Relaxed structures from a DFT study of one Ar atom in amorphous ZrO2

They can include metastable forms, forms that only their symmetry keeps from distorting, and reference structures, such as a clean host or a free molecule. Many lattices were held, and may come from another functional. Learned potentials proposed many of the starting structures, and made any amorphous part.

A cell of the film with one added Ar (1 Ar, 72 O and 36 Zr atoms), relaxed in r2SCAN+rVV10:
109
Lattice="11.2034 0.2248 0.1488 0.2225 10.8164 -0.2101 0.1479 -0.2102 11.0925" pbc="T T T"
Zr 3.132 7.95 0.085
O 1.337 3.734 0.271
Zr 0.31 2.038 0.449
O 2.443 1.401 0.516
O 6.889 7.304 0.647
O 9.388 0.911 0.684
Zr 3.487 3.625 0.722
Zr 0.766 5.653 0.665
O 6.895 9.938 0.722
Zr 8.607 3.227 0.78
O 9.721 5.367 0.835
O 10.851 9.864 1.439
O 2.703 5.34 1.586
Zr 5.724 5.758 1.61
O 1.658 7.636 1.625
O 4.412 7.412 1.7
O 5.412 3.59 1.771
O 9.192 7.766 1.82
O 10.213 2.875 2.01
O 7.676 4.534 2.236
Zr 7.377 8.722 2.33
O 7.866 1.826 2.414
Zr 2.626 0.933 2.477
Ar 5.37 0.73 2.616
O 0.672 0.902 2.594
Zr 9.653 0.686 2.732
O 3.161 2.894 2.651
O 3.348 9.866 2.676
O 11.269 6.157 2.761
Zr 11.105 8.397 2.79
Zr 9.111 5.937 2.856
Zr 2.853 6.701 3.142
O 7.138 6.768 3.158
Zr 6.686 3.064 3.299
O 8.512 10.072 3.331
O 4.755 5.503 3.46
O 6.093 8.856 3.995
O 10.903 10.061 3.962
O 2.127 5.134 4.347
O 9.827 7.576 4.307
O 1.276 7.652 4.292
Zr 4.256 9.594 4.396
O 2.593 1.38 4.527
O 9.725 4.9 4.504
Zr 3.427 3.595 4.645
O 10.067 1.72 4.658
Zr 0.64 0.5 4.82
O 5.289 2.88 4.776
Zr 5.763 6.791 4.831
O 3.846 7.688 4.751
Zr 0.223 5.817 4.871
O 7.718 3.084 5.091
Zr 9.238 9.519 5.397
O 2.414 9.982 5.412
O 7.154 5.614 5.635
Zr 9.603 3.325 5.819
O 4.747 0.122 5.981
O 4.604 5.136 5.966
O 0.245 4.075 6.088
O 7.884 10.746 6.143
Zr 6.272 3.886 6.422
O 10.959 10.313 6.419
O 0.928 1.516 6.496
O 3.22 2.857 6.564
O 0.423 6.714 6.629
O 8.654 8.076 6.595
Zr 1.359 8.584 6.588
Zr 2.949 0.809 6.894
O 5.767 7.422 6.856
O 8.385 4.381 7.326
Zr 7.832 6.561 7.449
Zr 6.123 0.306 7.532
Zr 1.52 3.473 7.626
O 2.704 7.643 7.685
O 6.308 2.285 7.843
O 10.076 2.539 7.77
Zr 4.281 6.316 7.825
O 1.956 10.278 7.835
O 2.567 5.14 7.905
O 5.869 4.896 8.237
Zr 11.095 0.825 8.348
O 4.165 0.257 8.45
O 11.458 8.66 8.588
Zr 0.915 6.489 8.699
O 1.852 1.835 8.763
O 9.58 6.223 8.79
Zr 9.592 4.147 9
O 0.354 4.493 9.019
O 6.824 10.078 9.027
O 9.71 10.807 9.02
O 7.331 7.211 9.255
Zr 6.064 3.458 9.738
O 4.663 7.243 9.661
Zr 2.748 -0.089 9.92
O 0.546 0.265 10.2
O 4.444 2.492 10.203
O 7.992 4.436 10.321
O 2.229 6.213 10.306
Zr 6.173 8.513 10.257
O 10.219 2.794 10.433
Zr 11.008 9.43 10.449
O 9.033 8.828 10.522
O 1.957 9.037 10.453
Zr 8.004 0.041 10.596
O 7.327 1.971 10.654
Zr 8.934 6.812 10.711
O 4.398 9.554 10.717
O 11.075 7.197 10.773
O 5.065 4.864 10.973

A cell of the film (72 O and 36 Zr atoms), relaxed in r2SCAN+rVV10:
108
Lattice="11.2034 0.2248 0.1488 0.2225 10.8164 -0.2101 0.1479 -0.2102 11.0925" pbc="T T T"
Zr 3.067 7.939 0.087
O 1.189 3.798 0.324
O 2.627 1.552 0.38
O 5.275 4.54 0.438
Zr 0.258 2.056 0.524
Zr 3.287 3.732 0.506
O 9.242 0.97 0.75
Zr 0.666 5.748 0.693
O 6.86 7.388 0.696
O 6.813 10.002 0.739
Zr 8.416 3.241 0.903
O 9.694 5.455 0.856
O 10.805 9.928 1.429
O 2.704 5.441 1.473
O 1.593 7.655 1.618
O 4.383 7.549 1.725
Zr 5.813 5.888 1.762
O 9.136 7.838 1.899
O 10.075 2.91 2.058
O 7.533 4.669 2.098
Zr 3.197 1.027 2.333
O 0.84 1.111 2.37
O 3.762 3.027 2.378
Zr 7.338 8.836 2.356
O 7.772 1.852 2.722
Zr 9.686 0.802 2.75
O 11.188 6.225 2.798
Zr 11.074 8.481 2.804
O 2.901 10.022 2.814
Zr 9.011 5.929 2.874
Zr 2.85 6.772 3.145
O 5.043 0.45 3.199
O 7.115 6.852 3.224
O 8.427 10.264 3.398
O 4.719 5.528 3.451
O 10.948 10.174 3.933
O 6.173 8.897 4.096
Zr 4.323 9.777 4.23
Zr 6.739 1.241 4.268
O 2.702 1.695 4.258
O 2.151 5.127 4.264
O 1.281 7.686 4.299
O 9.802 7.728 4.381
Zr 0.93 0.601 4.473
Zr 3.667 3.693 4.507
O 9.69 4.936 4.528
O 10.278 1.803 4.564
O 3.886 7.794 4.633
O 5.481 2.833 4.778
Zr 0.25 5.824 4.844
Zr 5.745 6.857 4.908
O 7.822 2.653 5.441
Zr 9.262 9.503 5.44
O 2.519 10.105 5.379
O 7.204 5.637 5.633
Zr 9.701 3.3 5.794
O 4.656 5.135 5.948
O 4.798 0.237 5.961
O 0.298 4.123 6.047
O 7.481 0.057 6.058
O 0.99 1.464 6.319
Zr 6.424 3.894 6.371
O 3.246 2.904 6.463
Zr 1.426 8.627 6.524
O 10.894 10.202 6.492
O 0.419 6.779 6.593
O 8.515 8.195 6.681
Zr 2.968 0.877 6.878
O 5.74 7.42 6.901
O 8.474 4.413 7.314
Zr 1.559 3.489 7.537
Zr 7.845 6.551 7.502
Zr 6.099 0.307 7.59
O 2.774 7.685 7.629
O 10.189 2.559 7.762
O 2.523 5.205 7.831
Zr 4.268 6.28 7.849
O 1.977 10.276 7.804
O 6.363 2.26 7.898
O 5.992 4.947 8.207
Zr 11.11 0.793 8.258
O 4.186 0.335 8.475
O 0.293 8.462 8.457
O 1.835 1.812 8.643
Zr 0.843 6.492 8.651
O 9.6 6.252 8.824
Zr 9.62 4.12 9.044
O 0.367 4.473 8.985
O 6.807 10.05 9.026
O 9.472 0.054 9.253
O 7.32 7.226 9.294
O 4.139 3.17 9.749
Zr 6.079 3.495 9.68
O 4.671 7.083 9.782
Zr 2.686 -0.085 9.896
O 0.525 0.335 10.196
O 7.969 4.453 10.279
O 2.152 6.238 10.264
Zr 6.133 8.508 10.302
Zr 10.979 9.469 10.431
O 10.085 2.825 10.541
O 1.921 9.079 10.485
Zr 7.959 0.07 10.62
O 8.994 8.874 10.555
Zr 8.915 6.841 10.736
O 4.352 9.534 10.668
O 7.135 1.967 10.755
O 11.026 7.255 10.785

A cell of the film (72 O and 36 Zr atoms), relaxed in r2SCAN+rVV10:
108
Lattice="11.2034 0.2248 0.1488 0.2225 10.8164 -0.2101 0.1479 -0.2102 11.0925" pbc="T T T"
Zr 3.116 7.896 0.102
O 1.309 3.684 0.33
O 2.459 1.382 0.538
Zr 0.304 1.963 0.507
O 9.409 0.911 0.71
Zr 3.485 3.667 0.696
Zr 0.714 5.594 0.654
O 6.871 7.311 0.676
Zr 8.598 3.208 0.826
O 6.846 9.97 0.802
O 9.691 5.343 0.899
O 2.661 5.385 1.55
O 10.814 9.851 1.459
Zr 5.738 5.743 1.64
O 5.457 3.543 1.673
O 4.421 7.415 1.74
O 1.726 7.785 1.737
O 9.154 7.763 1.862
O 10.186 2.803 2.076
O 7.674 4.465 2.325
O 7.766 1.695 2.395
Zr 7.342 8.743 2.377
Zr 2.762 1.037 2.525
O 0.754 0.834 2.621
O 3.245 2.954 2.655
O 4.229 10.378 2.677
Zr 9.644 0.655 2.768
O 11.285 6.185 2.753
Zr 11.09 8.392 2.812
Zr 9.085 5.929 2.897
Zr 2.838 6.686 3.168
O 7.101 6.741 3.154
Zr 6.611 2.95 3.276
O 8.517 10.05 3.381
O 4.741 5.438 3.458
O 10.903 10.049 3.988
O 6.248 8.807 4.196
O 9.824 7.542 4.34
O 2.101 5.113 4.362
O 1.272 7.642 4.357
O 9.748 4.869 4.509
Zr 4.448 9.649 4.457
O 2.542 1.507 4.558
O 10.064 1.707 4.673
Zr 3.427 3.609 4.71
O 3.882 7.72 4.653
Zr 0.651 0.519 4.816
O 5.27 2.804 4.795
Zr 5.753 6.748 4.847
Zr 0.209 5.811 4.902
O 7.71 3.084 5.061
O 2.473 10.002 5.329
Zr 9.215 9.499 5.437
O 7.159 5.597 5.662
Zr 9.589 3.311 5.838
O 4.597 5.093 5.973
O 4.79 0.17 6.055
O 0.213 4.081 6.151
O 7.902 10.749 6.224
Zr 6.287 3.853 6.421
O 10.962 10.283 6.432
O 0.919 1.501 6.522
Zr 1.383 8.578 6.542
O 3.218 2.863 6.638
O 0.391 6.728 6.649
O 8.627 8.052 6.629
Zr 2.949 0.816 6.925
O 5.727 7.391 6.864
O 8.38 4.343 7.347
Zr 7.809 6.535 7.487
Zr 6.146 0.323 7.622
Zr 1.495 3.451 7.675
O 2.705 7.632 7.651
O 10.075 2.512 7.812
O 1.966 10.252 7.812
O 6.322 2.301 7.88
O 2.529 5.14 7.925
Zr 4.268 6.298 7.856
O 5.893 4.901 8.241
Zr 11.079 0.774 8.356
O 4.158 0.254 8.494
O 11.457 8.665 8.602
Zr 0.878 6.493 8.698
O 1.836 1.8 8.786
O 9.559 6.199 8.816
Zr 9.585 4.116 9.037
O 0.339 4.487 9.084
O 6.813 10.082 9.105
O 9.691 10.793 9.076
O 7.312 7.218 9.283
O 4.651 7.229 9.664
Zr 6.069 3.489 9.763
Zr 2.73 -0.13 9.946
O 0.544 0.232 10.216
O 4.404 2.57 10.159
O 2.18 6.198 10.322
Zr 6.154 8.511 10.314
O 7.988 4.458 10.369
O 10.222 2.803 10.501
O 1.937 8.99 10.468
Zr 10.979 9.407 10.46
O 7.347 1.984 10.632
O 8.992 8.82 10.572
Zr 7.98 0.042 10.688
Zr 8.902 6.8 10.742
O 4.365 9.506 10.732
O 11.038 7.182 10.802
O 5.04 4.913 10.987
